Relaxed surfaces of TaAl3 (I4/mmm)

Miller indices refer to the conventional cell with roughly a = 3.8 Å, c = 8.6 Å. A slab's termination, or an adsorbate's site, needn't be the most stable one. Unless it was free, the lattice is the bulk crystal's, which may come from another functional.

A (112) slab with CO added as an adsorbate (Al12COTa4), relaxed in RPBE with the first 8 atoms held:
18
Lattice="5.1079 0 0 0 5.4919 0 0 0 21.8462" pbc="T T F"
Al 0.002 2.746 5.93
Al 2.552 1.321 6.178
Al 2.552 4.171 6.178
Ta 5.054 0 6.31
Al 1.053 1.377 8.497
Ta 3.618 2.746 8.462
Al 1.053 4.115 8.497
Al 3.585 0 8.554
Al 4.72 1.36 10.833
Al 2.201 2.746 10.789
Al 4.72 4.131 10.833
Ta 2.161 0 10.905
Ta 0.754 2.746 13.087
Al 3.258 1.435 13.15
Al 3.258 4.058 13.151
Al 0.615 0 13.381
C 0.968 2.736 15.177
O 1.072 2.732 16.338
